Relaxed structures from a DFT study of these cases:
- HfCl4 adsorbed on a full inhibitor layer of CF3COOH (bound by CF3COOH + OH* → C2O2F3* + H2O; 3.4 per nm²) on amorphous SiO2 with 4.1 OH per nm²
- the reaction O-H* + HfCl4 → O-HfCl3* + HCl at a full inhibitor layer of CF3COOH (bound by CF3COOH + OH* → C2O2F3* + H2O; 3.4 per nm²) on amorphous SiO2 with 4.1 OH per nm²
- the reaction [C2F3O2]* + HfCl4 → Cl* + [C2F3O2]HfCl3 at a full inhibitor layer of CF3COOH (bound by CF3COOH + OH* → C2O2F3* + H2O; 3.4 per nm²) on amorphous SiO2 with 4.1 OH per nm²
- HfCl4 adsorbed on a full inhibitor layer of CF3COOH (bound by CF3COOH + OH* → C2O2F3* + H2O; 3.4 per nm²), less one molecule per cell, on amorphous SiO2 with 4.1 OH per nm²
- the reaction O-H* + HfCl4 → O-HfCl3* + HCl at a full inhibitor layer of CF3COOH (bound by CF3COOH + OH* → C2O2F3* + H2O; 3.4 per nm²), less one molecule per cell, on amorphous SiO2 with 4.1 OH per nm²
- the reaction [C2F3O2]* + HfCl4 → Cl* + [C2F3O2]HfCl3 at a full inhibitor layer of CF3COOH (bound by CF3COOH + OH* → C2O2F3* + H2O; 3.4 per nm²), less one molecule per cell, on amorphous SiO2 with 4.1 OH per nm²

They can include metastable forms and reference structures, such as a clean host or a free molecule. Learned potentials proposed many of the starting structures, and made any amorphous part.

A slab (C8F12H8O64Si29), relaxed in r2SCAN+rVV10 with the first 34 atoms held:
121
Lattice="12.0481 0 0 -0.1842 12.0409 0 0 0 27.5" pbc="T T F"
H 6.495 8.504 6
H 1.397 2.37 6.221
H 5.891 4.253 6.189
H 11.44 11.547 6.235
O 0.269 11.591 6.618
O 0.771 2.226 6.933
O 8.161 3.645 7.092
H 10.633 4.226 7.212
Si 6.606 3.958 7.436
Si 6.571 8.685 7.449
Si 0.771 0.764 7.654
O 7.192 10.182 7.743
H 2.94 4.14 7.884
Si 9.444 3.98 8.027
O 5.941 2.668 8.148
O 7.549 7.546 8.092
O 5.076 8.57 8.086
O 2.237 0.405 8.21
O 6.488 5.182 8.481
O 9.145 0.083 8.704
O 11.695 0.874 8.784
O 9.067 5.368 8.81
O 3.884 10.753 8.875
O 9.703 2.679 8.951
Si 7.654 6.183 8.968
Si 7.948 10.878 9
Si 3.326 0.06 9.347
Si 10.2 1.178 9.301
Si 4.285 9.267 9.312
O 8.806 9.659 9.647
O 2.968 8.441 9.835
O 6.863 11.426 10.101
O 5.329 9.28 10.562
O 2.308 11.819 10.685
Si 3.004 4.298 9.33
O 3.001 5.894 9.461
O 4.471 1.165 9.656
Si 5.354 2.519 9.658
O 4.377 3.75 9.987
O 1.796 3.591 10.15
O 7.321 6.451 10.521
Si 2.845 7.022 10.578
O 6.542 2.634 10.768
O 10.339 1.104 10.907
Si 9.202 9.49 11.214
O 1.409 6.774 11.298
O 10.687 10.019 11.478
O 11.745 3.278 11.586
O 4.138 7.029 11.572
Si 1.32 3.313 11.678
O 9.025 7.975 11.73
Si 7.095 11.486 11.714
O 9.046 3.175 11.768
Si 10.462 2.367 11.927
Si 7.689 7.087 11.948
Si 4.976 8.392 11.919
Si 7.6 2.458 11.973
Si 2.016 0.288 12.142
O 7.915 0.878 12.088
O 8.179 10.369 12.089
O 1.978 1.921 12.213
O 0.325 11.814 12.332
O 6.418 7.937 12.512
O 1.743 4.574 12.636
O 5.854 11.289 12.73
Si 1.223 6.115 12.781
Si 11.415 10.62 12.787
O 4.01 9.23 12.899
O 8.052 5.938 13.021
O 2.786 11.598 13.223
O 10.725 1.818 13.422
O 11.76 6.071 13.422
O 0.201 9.369 13.374
O 7.054 2.865 13.456
O 1.948 7.251 13.696
O 10.331 11.258 13.84
Si 3.38 10.285 13.964
Si 10.205 0.693 14.44
Si 1.154 8.512 14.364
Si 5.938 11.334 14.388
F 4.624 5.716 14.509
Si 8.62 5.657 14.49
O 9.263 4.19 14.588
O 6.151 0.842 14.835
Si 7.313 1.932 14.761
O 8.714 1.139 14.855
Si 11.323 6.525 14.926
O 2.273 9.535 14.89
O 9.727 6.753 14.959
O 7.239 10.591 14.962
O 4.564 10.722 14.952
H 7.194 9.636 15.106
O 1.066 0.562 15.22
O 0.111 7.822 15.418
H 9.494 3.863 15.482
O 7.29 5.709 15.504
O 6.707 7.885 15.48
O 1.763 5.093 15.587
C 6.434 6.723 15.574
C 4.978 6.216 15.704
O 10.976 0.722 15.916
F 4.159 7.212 16.012
C 0.222 0.464 16.065
O 7.066 2.829 16.141
O 11.615 5.316 16.052
C 0.803 4.864 16.265
F 4.867 5.254 16.619
C 7.845 3.215 17.124
O 9.043 3.346 17.098
F 0.028 2.934 17.386
F 0.308 10.603 17.379
C 0.861 3.981 17.527
C 0.362 11.947 17.467
F 2.088 3.523 17.721
F 1.773 0.256 17.838
F 11.731 0.297 18.4
F 5.8 3.157 18.376
C 7.059 3.574 18.41
F 0.478 4.677 18.6
F 7.066 4.908 18.554
F 7.665 3.034 19.465

A slab (C8Cl4F12H8HfO64Si29), relaxed in r2SCAN+rVV10 with the first 34 atoms held:
126
Lattice="12.0481 0 0 -0.1842 12.0409 0 0 0 27.5" pbc="T T F"
H 6.495 8.504 6
H 1.397 2.37 6.221
H 5.891 4.253 6.189
H 11.44 11.547 6.235
O 0.269 11.591 6.618
O 0.771 2.226 6.933
O 8.161 3.645 7.092
H 10.633 4.226 7.212
Si 6.606 3.958 7.436
Si 6.571 8.685 7.449
Si 0.771 0.764 7.654
O 7.192 10.182 7.743
H 2.94 4.14 7.884
Si 9.444 3.98 8.027
O 5.941 2.668 8.148
O 7.549 7.546 8.092
O 5.076 8.57 8.086
O 2.237 0.405 8.21
O 6.488 5.182 8.481
O 9.145 0.083 8.704
O 11.695 0.874 8.784
O 9.067 5.368 8.81
O 3.884 10.753 8.875
O 9.703 2.679 8.951
Si 7.654 6.183 8.968
Si 7.948 10.878 9
Si 3.326 0.06 9.347
Si 10.2 1.178 9.301
Si 4.285 9.267 9.312
O 8.806 9.659 9.647
O 2.968 8.441 9.835
O 6.863 11.426 10.101
O 5.329 9.28 10.562
O 2.308 11.819 10.685
Si 3.009 4.304 9.325
O 3.026 5.899 9.457
O 4.473 1.162 9.658
Si 5.353 2.518 9.657
O 4.371 3.744 9.988
O 1.79 3.604 10.133
O 7.31 6.461 10.517
Si 2.853 7.022 10.575
O 6.539 2.645 10.765
O 10.339 1.112 10.908
Si 9.209 9.481 11.208
O 1.408 6.765 11.274
O 10.699 9.999 11.47
O 11.734 3.307 11.554
O 4.135 7.04 11.583
Si 1.309 3.327 11.658
O 9.017 7.972 11.733
Si 7.108 11.48 11.724
O 9.037 3.185 11.767
Si 10.459 2.391 11.909
Si 7.677 7.087 11.948
Si 4.973 8.404 11.93
Si 7.591 2.464 11.974
Si 1.994 0.3 12.126
O 7.907 0.885 12.071
O 8.219 10.385 12.092
O 1.951 1.93 12.193
O 0.301 11.823 12.302
O 6.414 7.94 12.529
O 1.747 4.575 12.624
Si 1.221 6.113 12.76
Si 11.418 10.622 12.771
O 5.926 11.231 12.795
O 4.008 9.251 12.901
O 8.04 5.924 13.004
O 2.746 11.604 13.203
O 10.754 1.851 13.404
O 11.759 6.061 13.395
O 0.163 9.377 13.41
O 7.049 2.868 13.455
O 1.945 7.257 13.666
O 10.322 11.283 13.829
Si 3.351 10.306 13.955
Si 10.224 0.746 14.428
Si 1.15 8.5 14.362
Si 8.615 5.653 14.472
F 4.707 5.912 14.503
Si 5.928 11.325 14.455
O 9.23 4.182 14.598
O 6.143 0.858 14.831
O 8.714 1.125 14.805
Si 7.312 1.935 14.766
Si 11.325 6.497 14.906
O 9.73 6.743 14.916
O 2.259 9.531 14.876
O 4.49 10.806 14.941
O 1.049 0.425 15.187
H 9.816 10.162 15.167
O 7.058 10.49 15.211
O 0.13 7.777 15.41
H 9.47 3.855 15.495
O 7.283 5.763 15.48
O 1.752 5.09 15.606
C 4.996 6.287 15.76
C 6.475 6.748 15.774
O 10.991 0.767 15.901
O 11.594 5.284 16.022
O 6.803 7.89 15.991
C 0.224 0.445 16.058
O 7.117 2.839 16.141
F 4.188 7.275 16.109
C 0.786 4.86 16.275
Cl 9.805 9.587 16.34
F 4.817 5.25 16.57
C 7.932 3.138 17.133
O 9.13 3.265 17.065
Hf 7.16 9.877 17.129
F 0.045 2.928 17.393
C 0.578 0.007 17.499
F 0.629 10.724 17.468
C 0.825 4.012 17.561
F 2.059 3.617 17.822
F 1.69 0.618 17.9
Cl 4.976 9.896 17.899
Cl 7.818 11.96 18.004
F 11.653 0.245 18.367
C 7.175 3.466 18.44
F 5.988 2.877 18.501
F 6.992 4.802 18.463
F 0.355 4.709 18.594
Cl 8.102 8.341 18.689
F 7.899 3.12 19.492

A slab (C8Cl3F12H7HfO64Si29), relaxed in r2SCAN+rVV10 with the first 34 atoms held:
124
Lattice="12.0481 0 0 -0.1842 12.0409 0 0 0 27.5" pbc="T T F"
H 6.495 8.504 6
H 1.397 2.37 6.221
H 5.891 4.253 6.189
H 11.44 11.547 6.235
O 0.269 11.591 6.618
O 0.771 2.226 6.933
O 8.161 3.645 7.092
H 10.633 4.226 7.212
Si 6.606 3.958 7.436
Si 6.571 8.685 7.449
Si 0.771 0.764 7.654
O 7.192 10.182 7.743
H 2.94 4.14 7.884
Si 9.444 3.98 8.027
O 5.941 2.668 8.148
O 7.549 7.546 8.092
O 5.076 8.57 8.086
O 2.237 0.405 8.21
O 6.488 5.182 8.481
O 9.145 0.083 8.704
O 11.695 0.874 8.784
O 9.067 5.368 8.81
O 3.884 10.753 8.875
O 9.703 2.679 8.951
Si 7.654 6.183 8.968
Si 7.948 10.878 9
Si 3.326 0.06 9.347
Si 10.2 1.178 9.301
Si 4.285 9.267 9.312
O 8.806 9.659 9.647
O 2.968 8.441 9.835
O 6.863 11.426 10.101
O 5.329 9.28 10.562
O 2.308 11.819 10.685
Si 3.007 4.3 9.33
O 3.018 5.896 9.464
O 4.474 1.162 9.659
Si 5.354 2.517 9.656
O 4.375 3.745 9.989
O 1.796 3.599 10.149
O 7.301 6.464 10.513
Si 2.851 7.023 10.579
O 6.548 2.643 10.757
O 10.342 1.105 10.908
Si 9.203 9.488 11.213
O 1.413 6.768 11.293
O 10.689 10.008 11.478
O 11.746 3.285 11.584
O 4.135 7.041 11.585
Si 1.321 3.317 11.677
O 9.017 7.973 11.728
Si 7.102 11.487 11.716
O 9.053 3.177 11.767
Si 10.468 2.369 11.928
Si 7.681 7.087 11.939
Si 4.977 8.401 11.93
Si 7.603 2.466 11.964
Si 2 0.289 12.134
O 7.912 0.884 12.074
O 8.186 10.372 12.093
O 1.97 1.922 12.211
O 0.309 11.817 12.313
O 6.416 7.93 12.533
O 1.752 4.572 12.64
Si 1.229 6.112 12.777
Si 11.412 10.619 12.787
O 5.881 11.277 12.756
O 4.027 9.248 12.917
O 8.054 5.909 12.979
O 2.766 11.6 13.214
O 10.739 1.822 13.424
O 7.055 2.881 13.44
O 11.768 6.062 13.414
O 0.205 9.372 13.37
O 1.953 7.248 13.693
O 10.316 11.257 13.829
Si 3.36 10.298 13.969
Si 10.203 0.693 14.431
Si 8.641 5.639 14.439
Si 1.154 8.509 14.36
Si 5.904 11.374 14.404
O 9.256 4.171 14.577
F 4.711 5.982 14.589
O 6.115 0.892 14.816
O 8.695 1.12 14.803
Si 7.31 1.949 14.751
Si 11.321 6.527 14.913
O 9.723 6.749 14.899
O 2.272 9.527 14.891
O 4.517 10.786 14.964
O 7.103 10.555 15.084
O 0.993 0.279 15.236
O 7.285 5.747 15.439
O 0.114 7.815 15.408
H 9.5 3.853 15.474
O 1.739 5.106 15.68
C 6.59 6.82 15.695
C 5.072 6.518 15.763
O 7.049 7.934 15.817
O 10.945 0.721 15.923
O 11.573 5.324 16.047
F 4.378 7.629 15.958
C 0.16 0.356 16.097
O 7.105 2.867 16.117
C 0.753 4.881 16.32
F 4.815 5.649 16.734
Hf 7.518 9.908 16.879
C 7.906 3.196 17.108
O 9.106 3.307 17.063
Cl 9.738 9.256 17.09
F 0 2.902 17.339
C 0.742 3.999 17.584
F 0.568 10.689 17.577
C 0.314 12.007 17.555
F 1.97 3.623 17.904
Cl 7.637 12.035 17.862
F 1.597 0.607 17.953
F 11.56 0.224 18.405
F 5.897 3.106 18.408
C 7.137 3.575 18.395
F 7.084 4.922 18.448
Cl 6.034 8.998 18.448
F 0.199 4.65 18.611
F 7.787 3.138 19.464

A slab (C8F12H8O64Si29), relaxed in r2SCAN+rVV10 with the first 34 atoms held:
121
Lattice="12.0481 0 0 -0.1842 12.0409 0 0 0 27.5" pbc="T T F"
H 6.495 8.504 6
H 1.397 2.37 6.221
H 5.891 4.253 6.189
H 11.44 11.547 6.235
O 0.269 11.591 6.618
O 0.771 2.226 6.933
O 8.161 3.645 7.092
H 10.633 4.226 7.212
Si 6.606 3.958 7.436
Si 6.571 8.685 7.449
Si 0.771 0.764 7.654
O 7.192 10.182 7.743
H 2.94 4.14 7.884
Si 9.444 3.98 8.027
O 5.941 2.668 8.148
O 7.549 7.546 8.092
O 5.076 8.57 8.086
O 2.237 0.405 8.21
O 6.488 5.182 8.481
O 9.145 0.083 8.704
O 11.695 0.874 8.784
O 9.067 5.368 8.81
O 3.884 10.753 8.875
O 9.703 2.679 8.951
Si 7.654 6.183 8.968
Si 7.948 10.878 9
Si 3.326 0.06 9.347
Si 10.2 1.178 9.301
Si 4.285 9.267 9.312
O 8.806 9.659 9.647
O 2.968 8.441 9.835
O 6.863 11.426 10.101
O 5.329 9.28 10.562
O 2.308 11.819 10.685
Si 3 4.297 9.333
O 3.002 5.893 9.467
O 4.471 1.163 9.657
Si 5.353 2.517 9.656
O 4.368 3.742 9.988
O 1.786 3.613 10.167
O 7.347 6.442 10.535
Si 2.856 7.025 10.578
O 6.544 2.64 10.756
O 10.339 1.091 10.902
Si 9.202 9.494 11.215
O 1.417 6.794 11.304
O 10.688 10.03 11.462
O 11.74 3.26 11.611
O 4.137 7.032 11.582
Si 1.311 3.31 11.69
O 9.035 7.98 11.743
Si 7.092 11.488 11.715
O 9.048 3.165 11.764
Si 10.453 2.341 11.934
Si 4.984 8.395 11.921
Si 7.596 2.457 11.967
Si 7.706 7.083 11.969
Si 2.012 0.295 12.138
O 7.919 0.879 12.069
O 8.171 10.366 12.09
O 1.995 1.931 12.223
O 0.308 11.859 12.316
O 6.419 7.927 12.51
O 1.714 4.576 12.666
O 5.849 11.307 12.731
Si 1.202 6.123 12.764
Si 11.433 10.632 12.763
O 4.015 9.239 12.893
O 8.083 5.959 13.068
O 2.768 11.603 13.23
O 0.305 9.396 13.26
O 10.708 1.76 13.413
O 7.029 2.866 13.436
O 11.736 6.091 13.398
O 1.921 7.196 13.762
O 10.329 11.208 13.829
Si 3.387 10.295 13.962
Si 1.162 8.544 14.332
Si 10.171 0.639 14.431
Si 5.933 11.377 14.391
O 9.156 4.07 14.544
Si 8.655 5.586 14.517
O 6.117 0.885 14.829
O 8.679 1.102 14.804
Si 7.31 1.954 14.759
Si 11.413 6.548 14.935
O 2.309 9.508 14.888
O 4.564 10.743 14.948
O 7.233 10.654 14.978
H 9.937 3.811 15.071
O 9.823 6.548 15.107
H 7.235 9.689 15.078
O 7.334 7.961 15.23
O 0.029 7.958 15.351
O 0.726 12 15.381
O 11.664 3.38 15.484
F 2.69 4.578 15.624
O 7.373 5.761 15.611
C 6.898 6.981 15.777
O 10.901 0.706 15.924
C 0.382 4.211 15.886
O 0.157 5.508 15.972
O 7.087 2.844 16.133
C 0.103 0.356 16.173
F 2.072 2.579 16.178
C 1.817 3.87 16.352
F 4.792 6.132 16.449
F 5.158 8.248 16.725
C 5.714 7.043 16.763
C 7.884 3.158 17.145
O 9.08 3.143 17.168
F 1.98 4.183 17.637
C 0.4 0.5 17.683
F 1.67 0.224 17.943
F 6.154 6.807 18.003
F 0.133 1.744 18.102
F 5.837 3.959 18.11
C 7.064 3.531 18.403
F 11.488 11.694 18.373
F 7.694 4.478 19.096
F 6.957 2.438 19.173

A slab (C8Cl4F12H8HfO64Si29), relaxed in r2SCAN+rVV10 with the first 34 atoms held:
126
Lattice="12.0481 0 0 -0.1842 12.0409 0 0 0 27.5" pbc="T T F"
H 6.495 8.504 6
H 1.397 2.37 6.221
H 5.891 4.253 6.189
H 11.44 11.547 6.235
O 0.269 11.591 6.618
O 0.771 2.226 6.933
O 8.161 3.645 7.092
H 10.633 4.226 7.212
Si 6.606 3.958 7.436
Si 6.571 8.685 7.449
Si 0.771 0.764 7.654
O 7.192 10.182 7.743
H 2.94 4.14 7.884
Si 9.444 3.98 8.027
O 5.941 2.668 8.148
O 7.549 7.546 8.092
O 5.076 8.57 8.086
O 2.237 0.405 8.21
O 6.488 5.182 8.481
O 9.145 0.083 8.704
O 11.695 0.874 8.784
O 9.067 5.368 8.81
O 3.884 10.753 8.875
O 9.703 2.679 8.951
Si 7.654 6.183 8.968
Si 7.948 10.878 9
Si 3.326 0.06 9.347
Si 10.2 1.178 9.301
Si 4.285 9.267 9.312
O 8.806 9.659 9.647
O 2.968 8.441 9.835
O 6.863 11.426 10.101
O 5.329 9.28 10.562
O 2.308 11.819 10.685
Si 3.004 4.303 9.329
O 3.018 5.898 9.462
O 4.473 1.162 9.656
Si 5.353 2.517 9.661
O 4.368 3.743 9.988
O 1.782 3.625 10.149
O 7.311 6.452 10.522
Si 2.856 7.025 10.575
O 6.521 2.635 10.794
O 10.326 1.093 10.903
Si 9.19 9.476 11.22
O 1.412 6.8 11.284
O 11.711 3.287 11.544
O 10.679 9.991 11.488
O 4.13 7.036 11.589
Si 1.281 3.316 11.661
O 9.002 7.961 11.748
Si 7.091 11.484 11.716
O 9.03 3.172 11.765
Si 10.445 2.363 11.911
Si 4.965 8.406 11.922
Si 7.59 2.449 11.991
Si 7.657 7.083 11.96
Si 1.996 0.293 12.131
O 7.918 0.872 12.082
O 8.168 10.361 12.091
O 1.941 1.924 12.176
O 0.301 11.829 12.299
O 6.401 7.954 12.516
O 1.665 4.576 12.646
Si 1.167 6.125 12.739
O 5.85 11.309 12.739
Si 11.444 10.6 12.774
O 3.992 9.26 12.877
O 7.961 5.918 13.04
O 2.743 11.611 13.24
O 11.68 6.155 13.312
O 0.313 9.367 13.272
O 10.745 1.8 13.39
O 7.084 2.832 13.497
F 3.939 3.083 13.786
O 1.909 7.157 13.759
O 10.366 11.214 13.848
Si 3.362 10.296 13.963
Si 1.163 8.502 14.342
Si 10.266 0.664 14.415
Si 5.933 11.339 14.398
O 9.259 4.17 14.518
Si 8.601 5.628 14.474
F 3.782 5.072 14.641
O 8.762 1.051 14.826
Si 7.383 1.884 14.788
Si 11.292 6.572 14.844
O 6.181 0.836 14.882
C 3.833 3.758 14.922
O 9.695 6.749 14.917
O 2.316 9.466 14.89
O 4.544 10.748 14.947
O 7.215 10.57 14.97
H 7.169 9.612 15.095
O 1.779 2.559 15.311
O 0.019 7.9 15.343
H 9.565 3.836 15.389
O 6.999 7.864 15.387
O 0.751 11.774 15.363
F 4.937 3.54 15.647
C 2.585 3.336 15.735
O 7.421 5.684 15.681
O 11.092 0.867 15.849
C 6.87 6.841 16.002
C 0.262 0.402 16.093
Cl 11.861 5.043 16.093
O 7.299 2.719 16.222
O 2.557 3.939 16.903
O 9.345 3.256 17.011
F 5.05 5.854 17.143
C 8.174 3.012 17.157
C 6.042 6.744 17.3
C 0.707 0.747 17.529
F 2.03 0.683 17.64
F 5.522 7.919 17.61
Cl 2.153 7.363 17.785
F 0.304 1.965 17.907
F 6.824 6.331 18.303
Hf 2.035 5.135 18.369
F -0.019 11.893 18.37
F 6.28 3.47 18.525
C 7.525 2.993 18.558
F 7.481 1.721 18.983
F 8.241 3.707 19.416
Cl 0.077 4.698 19.506
Cl 3.656 4.803 19.963

A slab (C6ClF9H8O62Si29), relaxed in r2SCAN+rVV10 with the first 34 atoms held:
115
Lattice="12.0481 0 0 -0.1842 12.0409 0 0 0 27.5" pbc="T T F"
H 6.495 8.504 6
H 1.397 2.37 6.221
H 5.891 4.253 6.189
H 11.44 11.547 6.235
O 0.269 11.591 6.618
O 0.771 2.226 6.933
O 8.161 3.645 7.092
H 10.633 4.226 7.212
Si 6.606 3.958 7.436
Si 6.571 8.685 7.449
Si 0.771 0.764 7.654
O 7.192 10.182 7.743
H 2.94 4.14 7.884
Si 9.444 3.98 8.027
O 5.941 2.668 8.148
O 7.549 7.546 8.092
O 5.076 8.57 8.086
O 2.237 0.405 8.21
O 6.488 5.182 8.481
O 9.145 0.083 8.704
O 11.695 0.874 8.784
O 9.067 5.368 8.81
O 3.884 10.753 8.875
O 9.703 2.679 8.951
Si 7.654 6.183 8.968
Si 7.948 10.878 9
Si 3.326 0.06 9.347
Si 10.2 1.178 9.301
Si 4.285 9.267 9.312
O 8.806 9.659 9.647
O 2.968 8.441 9.835
O 6.863 11.426 10.101
O 5.329 9.28 10.562
O 2.308 11.819 10.685
Si 3.005 4.294 9.33
O 2.999 5.89 9.46
O 4.469 1.165 9.656
Si 5.353 2.517 9.654
O 4.377 3.748 9.988
O 1.8 3.585 10.152
O 7.326 6.44 10.527
Si 2.849 7.021 10.571
O 6.544 2.629 10.757
O 10.336 1.101 10.905
Si 9.187 9.486 11.223
O 1.407 6.792 11.284
O 10.664 10.02 11.518
O 11.737 3.279 11.568
O 4.134 7.025 11.573
Si 1.31 3.305 11.675
O 9.014 7.968 11.739
Si 7.085 11.488 11.715
O 9.04 3.177 11.763
Si 10.455 2.369 11.916
Si 4.973 8.39 11.916
Si 7.596 2.455 11.966
Si 7.683 7.076 11.961
Si 2.001 0.277 12.14
O 7.918 0.876 12.085
O 8.153 10.358 12.094
O 1.962 1.914 12.222
O 0.309 11.811 12.329
O 6.407 7.927 12.509
O 1.723 4.573 12.635
Si 1.194 6.114 12.746
O 5.834 11.311 12.722
Si 11.411 10.619 12.821
O 4.005 9.229 12.892
O 8.031 5.93 13.046
O 2.761 11.585 13.229
O 10.727 1.821 13.406
O 7.031 2.869 13.436
O 11.727 6.101 13.359
O 0.221 9.367 13.376
O 1.935 7.186 13.728
O 10.337 11.266 13.886
Si 3.37 10.274 13.965
Si 10.2 0.716 14.441
Si 1.15 8.484 14.368
Si 5.918 11.368 14.381
Si 8.621 5.636 14.505
O 9.172 4.132 14.594
O 6.121 0.876 14.823
O 8.702 1.152 14.841
Si 7.301 1.951 14.752
Si 11.369 6.458 14.921
O 2.293 9.483 14.891
O 4.554 10.732 14.944
O 9.769 6.671 14.989
O 7.229 10.659 14.964
H 7.226 9.696 15.071
O 0.989 0.164 15.317
O 7.175 7.971 15.262
O 0.096 7.803 15.41
H 9.487 3.839 15.472
O 7.353 5.775 15.62
C 6.807 6.962 15.801
O 10.987 0.909 15.901
C 0.211 0.6 16.117
O 7.056 2.837 16.133
Cl 11.957 4.93 16.121
F 4.73 6.009 16.413
C 5.625 6.925 16.792
F 5.035 8.111 16.844
C 7.824 3.173 17.149
O 9.017 3.332 17.141
C 0.585 0.878 17.59
F 1.855 0.569 17.816
F 0.398 2.173 17.877
F 6.075 6.608 18.012
F 5.77 3.768 18.211
F 11.86 0.15 18.404
C 7.002 3.321 18.45
F 6.911 2.112 19.024
F 7.608 4.15 19.291
